Relaxed structures: HgIn4Sb4Te

In HgIn4Sb4Te, a fraction x of the In atoms was replaced by Al. Every composition used one cell of 20 atoms with 8 of these sites, and the atoms and the lattice relaxed.

HgIn4Sb4Te (Cm), relaxed in r2SCAN (VASP) (doubtful: the k-mesh, or the interpolation on it, may be too coarse):
{"group": "Cm", "cell": {"a": 8.008, "b": 4.666, "c": 19.146, "beta": 97.81}, "sites": [["Hg", "2a", 0.0043, 0, 0.0158], ["In", "2a", 0.1035, 0.5, 0.8083], ["In", "2a", 0.2036, 0, 0.6097], ["In", "2a", 0.3042, 0.5, 0.41], ["In", "2a", 0.4046, 0, 0.2101], ["Sb", "2a", 0.0536, 0, 0.1609], ["Sb", "2a", 0.2531, 0, 0.7596], ["Sb", "2a", 0.3527, 0.5, 0.5599], ["Sb", "2a", 0.4531, 0, 0.3601], ["Te", "2a", 0.1512, 0.5, 0.9571]]}

HgIn4Sb4Te (Cm), relaxed in PBEsol (VASP) (doubtful: the k-mesh, or the interpolation on it, may be too coarse):
{"group": "Cm", "cell": {"a": 7.956, "b": 4.641, "c": 19.003, "beta": 97.79}, "sites": [["Hg", "2a", 0.4957, 0.5, 0.9854], ["In", "2a", 0.0953, 0.5, 0.7903], ["In", "2a", 0.1958, 0, 0.5901], ["In", "2a", 0.2967, 0.5, 0.3901], ["In", "2a", 0.3962, 0, 0.1911], ["Sb", "2a", 0.0471, 0.5, 0.6401], ["Sb", "2a", 0.1477, 0, 0.44], ["Sb", "2a", 0.2468, 0.5, 0.24], ["Sb", "2a", 0.4465, 0.5, 0.8398], ["Te", "2a", 0.3484, 0, 0.0417]]}

HgIn4Sb4Te (Cm), relaxed in N12 (VASP) (doubtful: the k-mesh, or the interpolation on it, may be too coarse):
{"group": "Cm", "cell": {"a": 7.985, "b": 4.651, "c": 19.07, "beta": 97.82}, "sites": [["Hg", "2a", 0.496, 0.5, 0.985], ["In", "2a", 0.0958, 0.5, 0.7897], ["In", "2a", 0.1953, 0, 0.5898], ["In", "2a", 0.2966, 0.5, 0.3903], ["In", "2a", 0.3963, 0, 0.1919], ["Sb", "2a", 0.0464, 0.5, 0.6396], ["Sb", "2a", 0.1474, 0, 0.4399], ["Sb", "2a", 0.2466, 0.5, 0.2405], ["Sb", "2a", 0.4468, 0.5, 0.8389], ["Te", "2a", 0.349, 0, 0.0431]]}

Hg2AlIn7Sb8Te2 (Pm), relaxed in PBEsol (VASP) (doubtful: the k-mesh, or the interpolation on it, may be too coarse):
{"group": "Pm", "cell": {"a": 7.913, "b": 4.611, "c": 18.91, "beta": 97.83}, "sites": [["Al", "1a", 0.1959, 0, 0.5902], ["Hg", "1a", 0.9958, 0, 0.9821], ["Hg", "1b", 0.4943, 0.5, 0.9862], ["In", "1a", 0.3966, 0, 0.1937], ["In", "1a", 0.5926, 0, 0.7884], ["In", "1a", 0.7996, 0, 0.3917], ["In", "1b", 0.0972, 0.5, 0.786], ["In", "1b", 0.2948, 0.5, 0.3939], ["In", "1b", 0.6967, 0.5, 0.5907], ["In", "1b", 0.8966, 0.5, 0.1904], ["Sb", "1a", 0.1492, 0, 0.447], ["Sb", "1a", 0.5342, 0, 0.6374], ["Sb", "1a", 0.7491, 0, 0.241], ["Sb", "1a", 0.9463, 0, 0.8359], ["Sb", "1b", 0.0566, 0.5, 0.6346], ["Sb", "1b", 0.2459, 0.5, 0.2432], ["Sb", "1b", 0.4467, 0.5, 0.8401], ["Sb", "1b", 0.6476, 0.5, 0.4404], ["Te", "1a", 0.3471, 0, 0.0435], ["Te", "1b", 0.8493, 0.5, 0.0406]]}

Hg2AlIn7Sb8Te2 (Pm), relaxed in N12 (VASP) (doubtful: the k-mesh, or the interpolation on it, may be too coarse):
{"group": "Pm", "cell": {"a": 7.939, "b": 4.612, "c": 18.96, "beta": 97.9}, "sites": [["Al", "1a", 0.1956, 0, 0.59], ["Hg", "1a", 0.9964, 0, 0.9813], ["Hg", "1b", 0.4947, 0.5, 0.9862], ["In", "1a", 0.3966, 0, 0.1948], ["In", "1a", 0.5925, 0, 0.7879], ["In", "1a", 0.8005, 0, 0.3918], ["In", "1b", 0.0978, 0.5, 0.7848], ["In", "1b", 0.2954, 0.5, 0.395], ["In", "1b", 0.6956, 0.5, 0.5901], ["In", "1b", 0.8972, 0.5, 0.1908], ["Sb", "1a", 0.1494, 0, 0.4481], ["Sb", "1a", 0.5315, 0, 0.6369], ["Sb", "1a", 0.749, 0, 0.2412], ["Sb", "1a", 0.946, 0, 0.8345], ["Sb", "1b", 0.0569, 0.5, 0.6335], ["Sb", "1b", 0.2456, 0.5, 0.2443], ["Sb", "1b", 0.4462, 0.5, 0.8395], ["Sb", "1b", 0.6479, 0.5, 0.4402], ["Te", "1a", 0.3475, 0, 0.045], ["Te", "1b", 0.8501, 0.5, 0.0416]]}

Hg2Al5In3Sb8Te2 (Pm), relaxed in PBEsol (VASP):
{"group": "Pm", "cell": {"a": 7.737, "b": 4.491, "c": 18.469, "beta": 97.89}, "sites": [["Al", "1a", 0.1947, 0, 0.5914], ["Al", "1a", 0.3982, 0, 0.1922], ["Al", "1a", 0.5933, 0, 0.789], ["Al", "1a", 0.7974, 0, 0.3925], ["Al", "1b", 0.0979, 0.5, 0.787], ["Hg", "1a", 0.9944, 0, 0.9786], ["Hg", "1b", 0.4916, 0.5, 0.9827], ["In", "1b", 0.2982, 0.5, 0.392], ["In", "1b", 0.6993, 0.5, 0.5926], ["In", "1b", 0.8973, 0.5, 0.1941], ["Sb", "1a", 0.1375, 0, 0.4448], ["Sb", "1a", 0.5348, 0, 0.6427], ["Sb", "1a", 0.7371, 0, 0.2461], ["Sb", "1a", 0.9438, 0, 0.8292], ["Sb", "1b", 0.0596, 0.5, 0.641], ["Sb", "1b", 0.2579, 0.5, 0.2382], ["Sb", "1b", 0.4437, 0.5, 0.8336], ["Sb", "1b", 0.6587, 0.5, 0.4393], ["Te", "1a", 0.3488, 0, 0.0484], ["Te", "1b", 0.8482, 0.5, 0.0414]]}

Hg2Al5In3Sb8Te2 (Pm), relaxed in N12 (VASP):
{"group": "Pm", "cell": {"a": 7.72, "b": 4.475, "c": 18.457, "beta": 97.95}, "sites": [["Al", "1a", 0.1942, 0, 0.5918], ["Al", "1a", 0.4005, 0, 0.1932], ["Al", "1a", 0.5917, 0, 0.7879], ["Al", "1a", 0.7986, 0, 0.3933], ["Al", "1b", 0.0967, 0.5, 0.7854], ["Hg", "1a", 0.994, 0, 0.9774], ["Hg", "1b", 0.4911, 0.5, 0.9818], ["In", "1b", 0.2982, 0.5, 0.3925], ["In", "1b", 0.6983, 0.5, 0.5922], ["In", "1b", 0.8985, 0.5, 0.195], ["Sb", "1a", 0.1369, 0, 0.4461], ["Sb", "1a", 0.5327, 0, 0.6426], ["Sb", "1a", 0.7378, 0, 0.2478], ["Sb", "1a", 0.9424, 0, 0.8271], ["Sb", "1b", 0.0597, 0.5, 0.6406], ["Sb", "1b", 0.2604, 0.5, 0.2387], ["Sb", "1b", 0.4419, 0.5, 0.8319], ["Sb", "1b", 0.66, 0.5, 0.439], ["Te", "1a", 0.35, 0, 0.0506], ["Te", "1b", 0.8487, 0.5, 0.0423]]}

Hg2Al7InSb8Te2 (Pm), relaxed in PBEsol (VASP):
{"group": "Pm", "cell": {"a": 7.648, "b": 4.438, "c": 18.285, "beta": 97.88}, "sites": [["Al", "1a", 0.1948, 0, 0.5924], ["Al", "1a", 0.3995, 0, 0.193], ["Al", "1a", 0.5957, 0, 0.7848], ["Al", "1a", 0.7971, 0, 0.392], ["Al", "1b", 0.0947, 0.5, 0.7875], ["Al", "1b", 0.698, 0.5, 0.5901], ["Al", "1b", 0.8957, 0.5, 0.1953], ["Hg", "1a", 0.9937, 0, 0.9835], ["Hg", "1b", 0.4949, 0.5, 0.9804], ["In", "1b", 0.2983, 0.5, 0.3917], ["Sb", "1a", 0.1372, 0, 0.4455], ["Sb", "1a", 0.5456, 0, 0.6365], ["Sb", "1a", 0.7474, 0, 0.2436], ["Sb", "1a", 0.9437, 0, 0.8331], ["Sb", "1b", 0.0455, 0.5, 0.6399], ["Sb", "1b", 0.2456, 0.5, 0.2366], ["Sb", "1b", 0.4445, 0.5, 0.8304], ["Sb", "1b", 0.66, 0.5, 0.4426], ["Te", "1a", 0.352, 0, 0.0481], ["Te", "1b", 0.8484, 0.5, 0.0504]]}

Hg2Al7InSb8Te2 (Pm), relaxed in N12 (VASP):
{"group": "Pm", "cell": {"a": 7.613, "b": 4.414, "c": 18.239, "beta": 97.89}, "sites": [["Al", "1a", 0.1942, 0, 0.5923], ["Al", "1a", 0.4018, 0, 0.1941], ["Al", "1a", 0.5935, 0, 0.7833], ["Al", "1a", 0.7982, 0, 0.3926], ["Al", "1b", 0.0923, 0.5, 0.7859], ["Al", "1b", 0.6977, 0.5, 0.5895], ["Al", "1b", 0.8976, 0.5, 0.1964], ["Hg", "1a", 0.9936, 0, 0.9827], ["Hg", "1b", 0.4945, 0.5, 0.9796], ["In", "1b", 0.2987, 0.5, 0.3922], ["Sb", "1a", 0.1366, 0, 0.4464], ["Sb", "1a", 0.5451, 0, 0.6358], ["Sb", "1a", 0.7495, 0, 0.2449], ["Sb", "1a", 0.9414, 0, 0.8312], ["Sb", "1b", 0.0447, 0.5, 0.6393], ["Sb", "1b", 0.2473, 0.5, 0.2369], ["Sb", "1b", 0.442, 0.5, 0.8285], ["Sb", "1b", 0.6618, 0.5, 0.4429], ["Te", "1a", 0.353, 0, 0.0502], ["Te", "1b", 0.849, 0.5, 0.0525]]}

HgAl4Sb4Te (Cm), relaxed in N12 (VASP):
{"group": "Cm", "cell": {"a": 7.561, "b": 4.384, "c": 18.137, "beta": 97.86}, "sites": [["Al", "2a", 0.0995, 0.5, 0.8024], ["Al", "2a", 0.2006, 0, 0.6072], ["Al", "2a", 0.3052, 0.5, 0.4119], ["Al", "2a", 0.4078, 0, 0.2162], ["Hg", "2a", 0.0061, 0, 0.0182], ["Sb", "2a", 0.0587, 0, 0.1701], ["Sb", "2a", 0.2502, 0, 0.755], ["Sb", "2a", 0.3512, 0.5, 0.5594], ["Sb", "2a", 0.4558, 0, 0.3641], ["Te", "2a", 0.1486, 0.5, 0.9468]]}
